Relaxed surfaces of O3Bi3SINaCl (P21/m)

Miller indices refer to the conventional cell with roughly a = 3.9 Å, b = 3.9 Å, c = 27.2 Å, beta = 92.3°. A slab's termination, or an adsorbate's site, needn't be the most stable one. Unless it was free, the lattice is the bulk crystal's, which may come from another functional.

A (001) slab with Bi6I2S2O6 beyond the crystal's formula (Bi12Cl2I4Na2O12S4), relaxed in r2SCAN+rVV10:
36
Lattice="3.8831 0 0 0 3.9244 0 0 0 60.2104" pbc="T T F"
I 2.912 3.543 7.41
Bi 0.971 1.597 9.3
O 0.971 3.546 10.54
O 2.912 1.564 10.56
Bi 2.912 3.653 11.804
S 0.971 1.281 13.505
Bi 2.912 2.839 15.206
O 2.912 0.997 16.442
O 0.971 2.917 16.475
Bi 0.971 1.069 17.71
S 2.912 2.647 19.405
Bi 0.971 0.257 21.112
O 2.912 0.367 22.377
O 0.971 2.35 22.354
Bi 2.912 2.317 23.615
I 0.971 0.372 25.485
Cl 2.912 2.356 28.641
Na 0.971 0.394 28.811
Na 2.912 2.355 31.399
Cl 0.971 0.394 31.569
I 2.912 2.378 34.725
Bi 0.971 0.432 36.595
O 0.971 2.383 37.834
O 2.912 0.399 37.856
Bi 2.912 2.493 39.098
S 0.971 0.102 40.805
Bi 2.912 1.681 42.5
O 2.912 3.757 43.736
O 0.971 1.752 43.768
Bi 0.971 3.835 45.004
S 2.912 1.468 46.705
Bi 0.971 3.021 48.407
O 0.971 1.185 49.65
O 2.912 3.128 49.671
Bi 2.912 1.153 50.91
I 0.971 3.131 52.8
